Relaxed surfaces of SrBaTi2O6 (R3m)

Miller indices refer to the conventional cell with roughly a = 5.6 Å, c = 13.8 Å. A slab's termination, or an adsorbate's site, needn't be the most stable one. Unless it was free, the lattice is the bulk crystal's, which may come from another functional.

A (01-12) slab (3 Ba, 18 O, 3 Sr and 6 Ti atoms), relaxed in r2SCAN with the first 10 atoms held:
30
Lattice="5.6037 0 0 0 5.6178 0 0 0 25.7947" pbc="T T F"
O 1.394 1.41 11.867
O 4.21 1.41 11.867
O 1.415 4.227 11.878
O 4.188 4.227 11.878
Ti 0 0.142 11.958
Ti 2.802 2.952 11.959
O 0 0.02 13.841
O 2.802 2.844 13.842
Ba 2.802 0.093 13.902
Sr 0 2.937 13.927
O 1.391 1.344 7.971
O 4.213 1.344 7.971
O 1.435 4.183 7.964
O 4.168 4.183 7.964
Ti 0 0.15 8.079
Ti 2.802 2.969 8.077
Sr 2.802 0.104 9.768
O 0 0.018 9.93
O 2.802 2.815 9.928
Ba 0 2.883 9.853
Ti 0 0.108 15.903
O 1.386 1.465 15.874
O 4.218 1.465 15.874
Ti 2.802 2.911 15.903
O 1.404 4.262 15.893
O 4.199 4.262 15.893
Sr 2.802 0.107 17.538
O 0 0.062 17.804
O 2.802 2.817 17.802
Ba 0 2.895 17.822
